Relaxed structures from a DFT study of these cases:
- tricarbonyl(1,3-cyclohexadiene)ruthenium adsorbed on a full inhibitor layer of butanal (bound by butanal → C4H8O*; 0.9 per nm²) on amorphous Si3N4 with 4.3 NH2 and 4.3 NH per nm²
- the reaction Ru(chd)(CO)3 → RuC9H8O3(NH2)* (in which the surface's Si-N bond parts, with what it took from the surface in brackets; Ru(chd)(CO)3 = tricarbonyl(1,3-cyclohexadiene)ruthenium) at a full inhibitor layer of butanal (bound by butanal → C4H8O*; 0.9 per nm²) on amorphous Si3N4 with 4.3 NH2 and 4.3 NH per nm²
- the reaction Ru(chd)(CO)3 → Ru(chd)(CO)2* + CO (Ru(chd)(CO)3 = tricarbonyl(1,3-cyclohexadiene)ruthenium) at a full inhibitor layer of butanal (bound by butanal → C4H8O*; 0.9 per nm²) on amorphous Si3N4 with 4.3 NH2 and 4.3 NH per nm²
- the reaction [C4H8O]* + Ru(chd)(CO)3 → [C4H8O]Ru(chd)(CO)2* + CO (Ru(chd)(CO)3 = tricarbonyl(1,3-cyclohexadiene)ruthenium) at a full inhibitor layer of butanal (bound by butanal → C4H8O*; 0.9 per nm²) on amorphous Si3N4 with 4.3 NH2 and 4.3 NH per nm²

They can include metastable forms and reference structures, such as a clean host or a free molecule. Learned potentials proposed many of the starting structures, and made any amorphous part.

A slab (C13H44N46O4RuSi31), relaxed in r2SCAN+rVV10 with the first 39 atoms held:
139
Lattice="10.7284 0 0 0.5929 10.8538 0 0 0 27.5" pbc="T T F"
H 2.188 4.547 6
H 5.754 2.33 6.18
H 10.494 4.261 6.169
H 3.997 7.335 6.398
H 6.981 8.052 6.417
H 3.483 2.948 6.589
H 6.258 10.457 6.727
H 5.228 4.859 6.786
Si 1.007 4.577 6.898
H 1.956 8.568 7.009
H 10.335 1.802 7.178
N 3.734 6.919 7.282
Si 5.192 1.868 7.478
N 3.711 2.662 7.536
N 8.811 6.255 7.483
H 2.967 10.382 7.474
N 5.474 0.144 7.553
H 8.732 0.884 7.605
H 11.187 8.916 7.608
N 0.959 6.191 7.706
Si 7.428 7.49 7.714
N 8.138 0.096 7.828
Si 4.791 5.75 7.882
Si 2.231 7.385 7.867
N 10.335 8.554 8.019
N 1.193 3.546 8.275
Si 10.277 6.88 8.401
N 3.258 10.443 8.433
Si 10.619 2.415 8.501
N 6.178 6.616 8.522
Si 6.697 0.455 8.707
N 6.376 2.136 8.839
Si 2.889 3.427 8.774
Si 9.291 9.658 8.783
Si 8.696 4.95 8.914
N 7.897 8.588 8.904
N 9.094 3.269 8.985
N 3.942 4.813 9.137
N 2.371 7.853 9.543
Si 2.24 0.797 9.614
N 0.527 1.114 9.586
Si 3.47 9.264 9.633
Si 7.5 3.03 9.831
N 9.796 5.989 9.791
N 7.274 4.741 9.887
N 3.059 2.266 10.008
N 4.982 8.668 9.959
Si 6.633 8.938 10.013
Si 6.397 6.184 10.204
N 7.131 10.544 10.322
N 9.722 10.458 10.336
Si 3.889 5.099 10.821
N 3.363 10.554 10.819
Si 10.558 0.228 11.004
Si 1.966 7.098 11.123
N 6.911 7.611 11.115
N 4.985 6.276 11.211
N 2.277 5.365 11.3
N 7.81 2.46 11.443
Si 10.029 5.787 11.45
Si 8.436 10.332 11.482
Si 3.643 2.469 11.632
N 4.617 3.81 11.599
Si 4.781 7.95 11.571
N 10.506 4.154 11.802
N 0.388 7.091 11.815
N 3.094 8.023 12.066
N 0.886 9.709 12.083
N 4.766 1.291 12.202
N 8.868 8.834 12.238
Si 4.396 10.737 12.238
N 10.512 1.42 12.257
Si 9.449 2.799 12.257
Si 1.416 4.269 12.396
Si 6.477 1.778 12.519
H 5.102 4.031 12.465
N 8.684 6.046 12.476
Si 7.848 7.517 12.531
N 2.226 2.74 12.626
Si 10.495 8.512 12.59
N 5.261 9.306 12.573
N 7.411 0.39 12.876
Si 2.327 9.332 12.969
H 8.531 5.346 13.192
N 2.427 0.05 13.315
Si 1.282 1.391 13.258
H 5.816 9.183 13.414
H 7.873 10.661 13.692
N 6.245 2.912 13.777
N 9.07 3.251 13.897
N 1.238 4.889 14.016
N 7.033 7.68 14.049
H 7.035 3.447 14.109
H 0.76 5.783 14.077
O 10.391 8.301 14.242
H 9.842 3.756 14.325
H 6.309 7.016 14.29
H 2.273 7.522 14.395
N 2 8.497 14.448
H 8.741 2.521 14.517
H 5.525 2.778 14.469
H 2.095 4.944 14.551
H 7.698 7.745 14.812
N 0.73 1.425 14.874
O 4.398 6.019 14.888
H 3.512 2.551 14.996
C 0.747 8.666 15.115
H 10.764 2.082 15.187
H 0.625 9.73 15.357
H 1.408 1.226 15.592
C 4.495 5.311 15.79
H 5.112 0.866 15.92
C 3.659 2.428 16.068
H 0.746 6.767 16.086
H 3.492 0.299 16.22
C 0.651 7.824 16.374
C 4.208 1.084 16.496
H 1.857 3.652 16.478
H 10.375 7.94 16.793
C 2.691 3.097 16.891
O 7.516 3.111 16.919
C 6.444 3.509 17.013
H 2.697 8.101 16.959
Ru 4.632 4.067 17.223
C 1.706 8.17 17.417
H 1.583 9.216 17.721
C 4.503 1.068 18.003
H 5.551 0.827 18.19
C 2.974 3.084 18.277
H 1.801 6.218 18.346
H 3.917 0.286 18.5
C 4.911 5.442 18.532
C 4.175 2.401 18.645
C 1.63 7.26 18.635
H 2.377 3.654 18.979
H 0.646 7.313 19.109
O 5.074 6.259 19.318
H 2.38 7.522 19.383
H 4.498 2.515 19.675

A slab (C13H44N46O4RuSi31), relaxed in r2SCAN+rVV10 with the first 39 atoms held:
139
Lattice="10.7284 0 0 0.5929 10.8538 0 0 0 27.5" pbc="T T F"
H 2.188 4.547 6
H 5.754 2.33 6.18
H 10.494 4.261 6.169
H 3.997 7.335 6.398
H 6.981 8.052 6.417
H 3.483 2.948 6.589
H 6.258 10.457 6.727
H 5.228 4.859 6.786
Si 1.007 4.577 6.898
H 1.956 8.568 7.009
H 10.335 1.802 7.178
N 3.734 6.919 7.282
Si 5.192 1.868 7.478
N 3.711 2.662 7.536
N 8.811 6.255 7.483
H 2.967 10.382 7.474
N 5.474 0.144 7.553
H 8.732 0.884 7.605
H 11.187 8.916 7.608
N 0.959 6.191 7.706
Si 7.428 7.49 7.714
N 8.138 0.096 7.828
Si 4.791 5.75 7.882
Si 2.231 7.385 7.867
N 10.335 8.554 8.019
N 1.193 3.546 8.275
Si 10.277 6.88 8.401
N 3.258 10.443 8.433
Si 10.619 2.415 8.501
N 6.178 6.616 8.522
Si 6.697 0.455 8.707
N 6.376 2.136 8.839
Si 2.889 3.427 8.774
Si 9.291 9.658 8.783
Si 8.696 4.95 8.914
N 7.897 8.588 8.904
N 9.094 3.269 8.985
N 3.942 4.813 9.137
N 2.371 7.853 9.543
Si 2.233 0.799 9.609
N 0.522 1.119 9.589
Si 3.46 9.266 9.64
Si 7.497 3.032 9.835
N 9.795 5.993 9.791
N 7.276 4.748 9.894
N 3.058 2.266 10.005
N 4.977 8.679 9.952
Si 6.621 8.945 9.989
Si 6.383 6.187 10.206
N 7.131 10.543 10.321
N 9.727 10.451 10.328
Si 3.89 5.088 10.821
N 3.332 10.558 10.821
Si 10.558 0.222 11.006
Si 1.996 7.105 11.135
N 6.848 7.647 11.146
N 4.972 6.273 11.195
N 2.287 5.364 11.312
N 7.799 2.458 11.448
Si 10.045 5.788 11.449
Si 8.444 10.287 11.464
Si 3.639 2.459 11.629
N 4.624 3.796 11.602
Si 4.835 7.954 11.585
N 10.51 4.145 11.779
N 0.413 7.081 11.823
N 3.127 8.049 12.072
N 0.877 9.699 12.083
N 4.749 1.266 12.189
N 8.873 8.783 12.189
Si 4.352 10.73 12.247
N 10.491 1.411 12.266
Si 9.443 2.804 12.25
Si 1.413 4.262 12.393
Si 6.46 1.747 12.508
H 5.08 4.041 12.474
N 8.711 6.049 12.486
Si 7.83 7.487 12.547
N 2.22 2.73 12.62
Si 10.494 8.493 12.585
N 5.237 9.309 12.656
N 7.314 0.293 12.841
H 6.195 9.587 12.852
Si 2.308 9.321 12.984
H 8.457 5.282 13.098
N 2.398 0.044 13.326
Si 1.266 1.392 13.265
N 6.263 2.819 13.812
H 8.174 10.82 13.757
N 9.062 3.291 13.875
N 1.209 4.866 14.013
N 6.951 7.41 14.007
H 6.975 3.485 14.07
H 0.732 5.76 14.074
H 6.172 8.011 14.225
O 10.363 8.315 14.235
H 9.831 3.8 14.303
H 5.485 2.773 14.448
H 2.262 7.508 14.41
N 1.973 8.478 14.45
H 8.677 2.618 14.524
H 2.053 4.912 14.568
O 4.238 6.047 14.823
H 7.487 7.178 14.83
N 0.716 1.453 14.881
H 3.463 2.611 15.015
C 0.72 8.65 15.117
H 10.761 2.131 15.173
H 0.609 9.711 15.378
H 1.404 1.288 15.599
C 4.425 5.371 15.731
H 5.077 0.903 15.85
C 3.66 2.493 16.079
H 0.696 6.735 16.055
H 3.477 0.369 16.284
C 0.611 7.787 16.361
C 4.223 1.148 16.488
H 1.858 3.695 16.578
O 7.575 3.312 16.837
H 10.334 7.906 16.777
C 2.722 3.154 16.946
C 6.486 3.661 16.935
H 2.657 8.035 16.96
Ru 4.659 4.151 17.181
C 1.664 8.103 17.414
H 1.549 9.143 17.741
C 4.628 1.154 17.97
H 5.696 0.953 18.08
C 3.072 3.141 18.317
H 1.745 6.132 18.302
H 4.11 0.355 18.514
C 4.936 5.556 18.455
C 4.302 2.481 18.625
C 1.575 7.167 18.613
H 2.501 3.7 19.049
H 0.589 7.214 19.08
O 5.103 6.393 19.219
H 2.32 7.411 19.371
H 4.673 2.604 19.638

A slab (C13H44N46O4RuSi31), relaxed in r2SCAN+rVV10 with the first 39 atoms held:
139
Lattice="10.7284 0 0 0.5929 10.8538 0 0 0 27.5" pbc="T T F"
H 2.188 4.547 6
H 5.754 2.33 6.18
H 10.494 4.261 6.169
H 3.997 7.335 6.398
H 6.981 8.052 6.417
H 3.483 2.948 6.589
H 6.258 10.457 6.727
H 5.228 4.859 6.786
Si 1.007 4.577 6.898
H 1.956 8.568 7.009
H 10.335 1.802 7.178
N 3.734 6.919 7.282
Si 5.192 1.868 7.478
N 3.711 2.662 7.536
N 8.811 6.255 7.483
H 2.967 10.382 7.474
N 5.474 0.144 7.553
H 8.732 0.884 7.605
H 11.187 8.916 7.608
N 0.959 6.191 7.706
Si 7.428 7.49 7.714
N 8.138 0.096 7.828
Si 4.791 5.75 7.882
Si 2.231 7.385 7.867
N 10.335 8.554 8.019
N 1.193 3.546 8.275
Si 10.277 6.88 8.401
N 3.258 10.443 8.433
Si 10.619 2.415 8.501
N 6.178 6.616 8.522
Si 6.697 0.455 8.707
N 6.376 2.136 8.839
Si 2.889 3.427 8.774
Si 9.291 9.658 8.783
Si 8.696 4.95 8.914
N 7.897 8.588 8.904
N 9.094 3.269 8.985
N 3.942 4.813 9.137
N 2.371 7.853 9.543
Si 2.237 0.797 9.614
N 0.524 1.111 9.587
Si 3.47 9.264 9.63
Si 7.5 3.03 9.829
N 9.795 5.988 9.791
N 7.273 4.741 9.885
N 3.058 2.265 10.007
N 4.982 8.668 9.962
Si 6.634 8.935 10.014
Si 6.398 6.184 10.204
N 9.722 10.446 10.343
N 7.131 10.542 10.323
Si 3.889 5.101 10.821
N 3.36 10.551 10.817
Si 10.556 0.225 11.009
Si 1.963 7.1 11.124
N 6.921 7.607 11.11
N 4.985 6.279 11.213
N 2.278 5.37 11.299
N 7.813 2.463 11.44
Si 10.029 5.785 11.45
Si 8.433 10.327 11.488
Si 3.646 2.471 11.629
N 4.621 3.811 11.595
Si 4.774 7.952 11.572
N 10.514 4.156 11.803
N 11.112 7.092 11.814
N 3.089 8.023 12.074
N 0.879 9.707 12.094
N 4.769 1.291 12.195
Si 4.397 10.74 12.232
N 10.515 1.421 12.259
Si 9.454 2.802 12.256
N 8.857 8.833 12.264
Si 1.424 4.277 12.404
Si 6.48 1.782 12.512
H 5.097 4.025 12.468
N 8.682 6.039 12.476
Si 7.839 7.507 12.535
N 2.232 2.746 12.624
Si 10.489 8.507 12.596
N 5.262 9.308 12.571
N 7.413 0.395 12.877
Si 2.325 9.337 12.974
H 8.542 5.345 13.199
N 2.427 0.057 13.306
Si 1.288 1.403 13.255
H 5.785 9.167 13.429
H 7.888 10.676 13.701
N 6.242 2.924 13.764
N 9.076 3.251 13.897
N 1.258 4.89 14.022
N 6.999 7.634 14.046
H 7.049 3.438 14.094
H 0.814 5.797 14.116
O 10.408 8.282 14.247
H 9.853 3.756 14.317
H 6.327 6.915 14.288
H 2.269 7.551 14.443
H 8.77 2.507 14.513
H 5.586 2.71 14.5
N 2.011 8.531 14.474
H 2.083 4.849 14.607
H 7.651 7.738 14.816
N 0.752 1.459 14.875
H 3.701 2.067 15.108
C 0.743 8.725 15.11
H 10.768 2.094 15.19
H 0.604 9.801 15.271
H 5.217 0.119 15.41
H 1.445 1.292 15.586
O 4.853 5.443 15.809
H 4.18 10.45 15.754
C 4.396 0.237 16.125
C 3.93 1.677 16.098
H 0.67 6.893 16.188
C 0.627 7.965 16.42
C 4.979 4.511 16.468
O 7.885 1.855 16.634
H 10.36 8.155 16.835
C 6.873 2.302 16.941
H 2.31 2.892 17.01
H 2.685 8.075 17.022
H 1.937 10.435 17.012
C 3.117 2.185 17.166
C 1.704 8.321 17.44
Ru 5.156 2.913 17.502
H 6.469 10.342 17.535
C 5.432 10.682 17.536
C 1.686 9.788 17.854
H 4.832 9.835 17.891
H 0.698 10.085 18.216
H 1.571 7.689 18.324
C 4.69 0.974 18.516
C 3.526 1.803 18.466
H 2.407 9.986 18.651
C 5.701 3.86 19.075
H 3.05 2.212 19.349
H 5.119 0.806 19.499
O 6.031 4.414 20.022

A slab (C4H36N46OSi31), relaxed in r2SCAN+rVV10 with the first 39 atoms held:
118
Lattice="10.7284 0 0 0.5929 10.8538 0 0 0 27.5" pbc="T T F"
H 2.188 4.547 6
H 5.754 2.33 6.18
H 10.494 4.261 6.169
H 3.997 7.335 6.398
H 6.981 8.052 6.417
H 3.483 2.948 6.589
H 6.258 10.457 6.727
H 5.228 4.859 6.786
Si 1.007 4.577 6.898
H 1.956 8.568 7.009
H 10.335 1.802 7.178
N 3.734 6.919 7.282
Si 5.192 1.868 7.478
N 3.711 2.662 7.536
N 8.811 6.255 7.483
H 2.967 10.382 7.474
N 5.474 0.144 7.553
H 8.732 0.884 7.605
H 11.187 8.916 7.608
N 0.959 6.191 7.706
Si 7.428 7.49 7.714
N 8.138 0.096 7.828
Si 4.791 5.75 7.882
Si 2.231 7.385 7.867
N 10.335 8.554 8.019
N 1.193 3.546 8.275
Si 10.277 6.88 8.401
N 3.258 10.443 8.433
Si 10.619 2.415 8.501
N 6.178 6.616 8.522
Si 6.697 0.455 8.707
N 6.376 2.136 8.839
Si 2.889 3.427 8.774
Si 9.291 9.658 8.783
Si 8.696 4.95 8.914
N 7.897 8.588 8.904
N 9.094 3.269 8.985
N 3.942 4.813 9.137
N 2.371 7.853 9.543
Si 2.241 0.798 9.615
N 0.528 1.119 9.594
Si 3.468 9.265 9.633
Si 7.501 3.028 9.835
N 9.796 5.986 9.79
N 7.274 4.74 9.887
N 3.068 2.263 10.001
N 4.98 8.668 9.96
Si 6.632 8.937 10.012
Si 6.395 6.182 10.203
N 7.132 10.542 10.319
N 9.726 10.461 10.341
Si 3.893 5.096 10.821
N 3.358 10.552 10.82
Si 10.566 0.226 11.015
Si 1.967 7.097 11.124
N 6.907 7.609 11.112
N 4.984 6.276 11.214
N 2.282 5.365 11.3
N 7.814 2.46 11.45
Si 10.029 5.777 11.449
Si 8.437 10.331 11.48
Si 3.658 2.47 11.621
N 4.64 3.807 11.586
Si 4.781 7.951 11.571
N 10.51 4.148 11.804
N 0.387 7.081 11.814
N 3.093 8.018 12.076
N 0.883 9.697 12.08
N 4.77 1.286 12.193
N 8.859 8.827 12.233
Si 4.394 10.738 12.24
N 10.533 1.411 12.283
Si 9.461 2.788 12.269
Si 1.425 4.272 12.398
Si 6.481 1.774 12.526
H 5.104 4.027 12.463
N 8.683 6.038 12.473
Si 7.842 7.508 12.527
N 2.244 2.753 12.604
Si 10.488 8.502 12.579
N 5.262 9.307 12.572
N 7.421 0.388 12.878
Si 2.324 9.33 12.972
H 8.52 5.342 13.19
N 2.422 0.048 13.317
Si 1.319 1.421 13.274
H 5.781 9.17 13.432
H 7.87 10.654 13.688
N 6.227 2.886 13.806
N 9.079 3.211 13.918
N 1.243 4.867 14.023
N 7.014 7.641 14.044
H 0.777 5.762 14.132
H 7.038 3.341 14.205
O 10.387 8.29 14.232
H 9.837 3.762 14.315
H 6.351 6.915 14.287
H 8.903 2.417 14.523
H 5.499 2.683 14.473
H 2.187 7.548 14.455
N 1.979 8.541 14.472
H 2.058 4.828 14.62
H 7.676 7.743 14.806
N 0.868 1.582 14.925
C 0.705 8.797 15.076
H 0.492 2.464 15.24
H 0.581 9.887 15.151
H 1.597 1.275 15.556
H 0.759 7.101 16.374
C 0.561 8.179 16.452
H 10.246 8.284 16.767
H 2.52 8.719 17.136
C 1.486 8.821 17.477
H 1.28 9.897 17.506
H 1.555 7.159 18.871
C 1.325 8.228 18.869
H 11.029 8.344 19.231
H 1.989 8.712 19.588

A slab (C4H36N46OSi31), relaxed in r2SCAN+rVV10 with the first 39 atoms held:
118
Lattice="10.7284 0 0 0.5929 10.8538 0 0 0 27.5" pbc="T T F"
H 2.188 4.547 6
H 5.754 2.33 6.18
H 10.494 4.261 6.169
H 3.997 7.335 6.398
H 6.981 8.052 6.417
H 3.483 2.948 6.589
H 6.258 10.457 6.727
H 5.228 4.859 6.786
Si 1.007 4.577 6.898
H 1.956 8.568 7.009
H 10.335 1.802 7.178
N 3.734 6.919 7.282
Si 5.192 1.868 7.478
N 3.711 2.662 7.536
N 8.811 6.255 7.483
H 2.967 10.382 7.474
N 5.474 0.144 7.553
H 8.732 0.884 7.605
H 11.187 8.916 7.608
N 0.959 6.191 7.706
Si 7.428 7.49 7.714
N 8.138 0.096 7.828
Si 4.791 5.75 7.882
Si 2.231 7.385 7.867
N 10.335 8.554 8.019
N 1.193 3.546 8.275
Si 10.277 6.88 8.401
N 3.258 10.443 8.433
Si 10.619 2.415 8.501
N 6.178 6.616 8.522
Si 6.697 0.455 8.707
N 6.376 2.136 8.839
Si 2.889 3.427 8.774
Si 9.291 9.658 8.783
Si 8.696 4.95 8.914
N 7.897 8.588 8.904
N 9.094 3.269 8.985
N 3.942 4.813 9.137
N 2.371 7.853 9.543
Si 2.237 0.797 9.614
N 0.524 1.119 9.598
Si 3.467 9.265 9.633
Si 7.499 3.03 9.833
N 9.8 5.983 9.793
N 7.272 4.74 9.884
N 3.064 2.262 10
N 4.98 8.67 9.96
Si 6.633 8.935 10.012
Si 6.396 6.183 10.203
N 7.131 10.541 10.32
N 9.722 10.456 10.343
Si 3.889 5.103 10.817
N 3.355 10.552 10.82
Si 10.558 0.226 11.017
Si 1.964 7.099 11.122
N 6.918 7.605 11.106
N 4.985 6.279 11.214
N 2.273 5.37 11.278
N 7.807 2.463 11.449
Si 10.034 5.775 11.456
Si 8.432 10.327 11.483
Si 3.654 2.471 11.618
N 4.631 3.812 11.585
Si 4.774 7.953 11.57
N 10.522 4.146 11.824
N 0.388 7.083 11.824
N 3.09 8.025 12.066
N 0.879 9.701 12.086
N 4.766 1.285 12.184
N 8.858 8.828 12.248
Si 4.39 10.738 12.237
N 10.514 1.41 12.288
Si 9.449 2.802 12.266
Si 1.45 4.295 12.412
Si 6.471 1.774 12.521
H 5.081 4.042 12.464
N 8.682 6.033 12.473
Si 7.842 7.502 12.526
N 2.245 2.751 12.608
Si 10.488 8.504 12.59
N 5.261 9.309 12.57
N 7.412 0.389 12.878
Si 2.323 9.33 12.971
Si 1.307 1.431 13.248
H 8.551 5.341 13.203
N 2.416 0.056 13.316
H 5.771 9.167 13.435
H 7.837 10.649 13.679
N 6.2 2.861 13.814
N 9.018 3.233 13.9
N 1.473 5.004 13.992
N 7.002 7.631 14.037
H 6.925 3.455 14.183
H 0.809 5.748 14.17
O 10.384 8.313 14.246
H 6.324 6.915 14.268
H 8.607 2.479 14.439
H 5.395 2.749 14.408
H 9.84 3.556 14.4
H 2.218 7.511 14.408
N 1.991 8.501 14.451
H 1.456 4.33 14.748
H 7.651 7.725 14.81
N 0.81 1.78 14.869
H 10.613 1.463 15.119
C 0.736 8.724 15.097
H 0.627 9.807 15.267
H 1.466 1.465 15.572
H 0.774 6.923 16.236
C 0.612 7.993 16.42
H 10.311 8.101 16.777
H 2.609 8.404 17.081
C 1.592 8.497 17.471
H 1.424 9.568 17.632
H 1.656 6.684 18.656
C 1.462 7.75 18.791
H 0.456 7.852 19.204
H 2.167 8.125 19.535

A slab (C13H44N46O4RuSi31), relaxed in r2SCAN+rVV10 with the first 39 atoms held:
139
Lattice="10.7284 0 0 0.5929 10.8538 0 0 0 27.5" pbc="T T F"
H 2.188 4.547 6
H 5.754 2.33 6.18
H 10.494 4.261 6.169
H 3.997 7.335 6.398
H 6.981 8.052 6.417
H 3.483 2.948 6.589
H 6.258 10.457 6.727
H 5.228 4.859 6.786
Si 1.007 4.577 6.898
H 1.956 8.568 7.009
H 10.335 1.802 7.178
N 3.734 6.919 7.282
Si 5.192 1.868 7.478
N 3.711 2.662 7.536
N 8.811 6.255 7.483
H 2.967 10.382 7.474
N 5.474 0.144 7.553
H 8.732 0.884 7.605
H 11.187 8.916 7.608
N 0.959 6.191 7.706
Si 7.428 7.49 7.714
N 8.138 0.096 7.828
Si 4.791 5.75 7.882
Si 2.231 7.385 7.867
N 10.335 8.554 8.019
N 1.193 3.546 8.275
Si 10.277 6.88 8.401
N 3.258 10.443 8.433
Si 10.619 2.415 8.501
N 6.178 6.616 8.522
Si 6.697 0.455 8.707
N 6.376 2.136 8.839
Si 2.889 3.427 8.774
Si 9.291 9.658 8.783
Si 8.696 4.95 8.914
N 7.897 8.588 8.904
N 9.094 3.269 8.985
N 3.942 4.813 9.137
N 2.371 7.853 9.543
Si 2.247 0.799 9.616
N 0.536 1.132 9.603
Si 3.469 9.264 9.633
Si 7.494 3.031 9.836
N 9.8 5.985 9.795
N 7.271 4.742 9.882
N 3.078 2.267 10.002
N 4.981 8.666 9.953
Si 6.63 8.938 10.012
Si 6.396 6.184 10.205
N 7.13 10.544 10.316
N 9.724 10.487 10.324
Si 3.888 5.099 10.811
N 3.368 10.554 10.816
Si 10.56 0.239 11.013
Si 1.969 7.1 11.126
N 6.896 7.613 11.121
N 4.98 6.275 11.21
N 2.279 5.367 11.287
N 7.781 2.47 11.461
Si 10.03 5.777 11.458
Si 8.443 10.323 11.463
Si 3.653 2.473 11.622
N 4.647 3.816 11.612
Si 4.788 7.955 11.569
N 10.515 4.146 11.826
N 0.396 7.074 11.835
N 0.891 9.702 12.047
N 3.098 8.021 12.069
N 4.764 1.285 12.181
N 8.881 8.816 12.177
Si 4.385 10.736 12.244
N 10.506 1.414 12.297
Si 9.438 2.805 12.283
Si 1.442 4.294 12.409
Si 6.468 1.726 12.517
H 4.921 4.177 12.516
N 8.664 6.029 12.459
Si 7.857 7.517 12.525
N 2.248 2.756 12.608
Si 10.499 8.514 12.572
N 5.26 9.312 12.569
N 7.424 0.365 12.864
Si 2.323 9.335 12.96
H 8.568 5.363 13.219
N 2.405 0.065 13.306
Si 1.301 1.44 13.258
H 5.773 9.18 13.435
H 7.899 10.659 13.697
N 8.984 3.263 13.897
N 6.215 2.68 13.996
H 5.265 3.031 14.046
N 1.465 4.994 13.998
H 6.864 3.461 14.082
N 7.11 7.744 14.059
H 0.829 5.766 14.167
O 10.351 8.368 14.226
H 9.794 3.61 14.401
C 4.288 5.576 14.446
H 2.166 7.54 14.435
N 1.951 8.529 14.431
H 8.566 2.542 14.481
H 6.476 7.067 14.454
H 1.376 4.304 14.737
H 7.786 8.021 14.762
N 0.822 1.831 14.87
C 0.705 8.81 15.068
H 10.66 1.462 15.177
O 4.212 6.447 15.161
H 0.611 9.898 15.176
H 1.52 1.578 15.559
C 5.284 0.103 15.709
O 5.265 9.978 15.689
C 7.986 0.826 16.079
Ru 6.316 1.643 16.055
O 9.011 0.343 16.343
H 0.708 7.078 16.312
H 4.998 4.213 16.447
H 7.502 4.288 16.381
C 0.572 8.162 16.429
H 10.279 8.322 16.788
C 5.6 3.505 17.003
C 7.032 3.526 17.001
H 2.588 8.584 17.028
C 1.579 8.716 17.428
H 1.423 9.797 17.52
H 3.928 2.243 17.622
C 5.001 2.396 17.63
H 8.817 2.975 18.047
C 5.955 1.446 18.159
C 7.77 3.183 18.281
H 5.543 0.505 18.515
H 1.623 6.983 18.731
C 1.463 8.062 18.798
H 7.77 4.052 18.95
C 7.122 1.972 18.973
H 7.852 1.17 19.104
H 0.472 8.221 19.229
H 2.199 8.463 19.496
H 6.773 2.239 19.977

A slab (C12H44N46O3RuSi31), relaxed in r2SCAN+rVV10 with the first 39 atoms held:
137
Lattice="10.7284 0 0 0.5929 10.8538 0 0 0 27.5" pbc="T T F"
H 2.188 4.547 6
H 5.754 2.33 6.18
H 10.494 4.261 6.169
H 3.997 7.335 6.398
H 6.981 8.052 6.417
H 3.483 2.948 6.589
H 6.258 10.457 6.727
H 5.228 4.859 6.786
Si 1.007 4.577 6.898
H 1.956 8.568 7.009
H 10.335 1.802 7.178
N 3.734 6.919 7.282
Si 5.192 1.868 7.478
N 3.711 2.662 7.536
N 8.811 6.255 7.483
H 2.967 10.382 7.474
N 5.474 0.144 7.553
H 8.732 0.884 7.605
H 11.187 8.916 7.608
N 0.959 6.191 7.706
Si 7.428 7.49 7.714
N 8.138 0.096 7.828
Si 4.791 5.75 7.882
Si 2.231 7.385 7.867
N 10.335 8.554 8.019
N 1.193 3.546 8.275
Si 10.277 6.88 8.401
N 3.258 10.443 8.433
Si 10.619 2.415 8.501
N 6.178 6.616 8.522
Si 6.697 0.455 8.707
N 6.376 2.136 8.839
Si 2.889 3.427 8.774
Si 9.291 9.658 8.783
Si 8.696 4.95 8.914
N 7.897 8.588 8.904
N 9.094 3.269 8.985
N 3.942 4.813 9.137
N 2.371 7.853 9.543
Si 2.24 0.799 9.615
N 0.528 1.125 9.603
Si 3.468 9.265 9.634
Si 7.497 3.031 9.83
N 9.8 5.982 9.793
N 7.27 4.74 9.881
N 3.073 2.267 10.002
N 4.98 8.668 9.961
Si 6.633 8.934 10.015
Si 6.398 6.185 10.204
N 7.133 10.541 10.322
N 9.726 10.459 10.339
Si 3.883 5.11 10.809
N 3.36 10.555 10.817
Si 10.559 0.228 11.023
Si 1.963 7.103 11.126
N 6.917 7.604 11.108
N 4.984 6.277 11.217
N 2.274 5.371 11.28
N 7.787 2.464 11.449
Si 10.033 5.773 11.456
Si 8.44 10.313 11.48
Si 3.649 2.472 11.622
N 4.637 3.819 11.601
Si 4.775 7.956 11.574
N 10.524 4.145 11.823
N 0.388 7.08 11.826
N 3.091 8.027 12.071
N 0.88 9.7 12.083
N 4.763 1.285 12.177
N 8.862 8.818 12.235
Si 4.381 10.735 12.241
N 10.507 1.413 12.295
Si 9.444 2.805 12.276
Si 1.449 4.296 12.414
Si 6.471 1.727 12.498
H 4.994 4.169 12.476
N 8.67 6.022 12.461
Si 7.843 7.498 12.532
N 2.248 2.752 12.61
Si 10.49 8.503 12.594
N 5.267 9.314 12.565
N 7.423 0.375 12.873
Si 2.318 9.33 12.983
H 8.58 5.353 13.218
N 2.408 0.06 13.311
Si 1.301 1.435 13.262
H 5.724 9.169 13.459
H 7.893 10.67 13.707
N 6.215 2.733 13.94
N 8.986 3.276 13.883
H 5.257 3.056 13.991
H 6.858 3.522 13.998
N 1.494 4.999 13.995
N 7.015 7.638 14.038
H 0.871 5.779 14.168
O 10.374 8.315 14.242
H 6.342 6.942 14.327
H 9.792 3.627 14.391
H 2.227 7.524 14.442
H 8.546 2.576 14.475
N 1.977 8.508 14.457
H 1.419 4.32 14.744
H 7.627 7.86 14.814
N 0.814 1.81 14.872
C 0.722 8.737 15.101
H 10.636 1.471 15.164
H 0.605 9.817 15.263
H 1.495 1.539 15.57
C 5.306 0.257 15.747
O 5.326 10.108 15.706
Ru 6.295 1.831 16.045
H 4.978 4.433 16.127
C 7.952 0.99 16.158
H 7.485 4.495 16.171
H 0.765 6.942 16.25
O 8.963 0.483 16.427
C 0.587 8.012 16.424
C 5.552 3.781 16.781
C 6.982 3.798 16.839
H 10.28 8.113 16.762
H 2.565 8.49 17.111
H 3.845 2.592 17.445
C 4.918 2.738 17.483
C 1.539 8.535 17.49
H 1.322 9.593 17.669
H 8.718 3.337 18.002
C 5.843 1.837 18.138
C 7.665 3.57 18.175
H 5.409 0.937 18.564
H 1.677 6.702 18.641
H 7.647 4.498 18.76
C 1.42 7.754 18.792
C 6.978 2.433 18.949
H 7.694 1.644 19.187
H 11.128 7.789 19.18
H 2.083 8.149 19.563
H 6.588 2.797 19.908
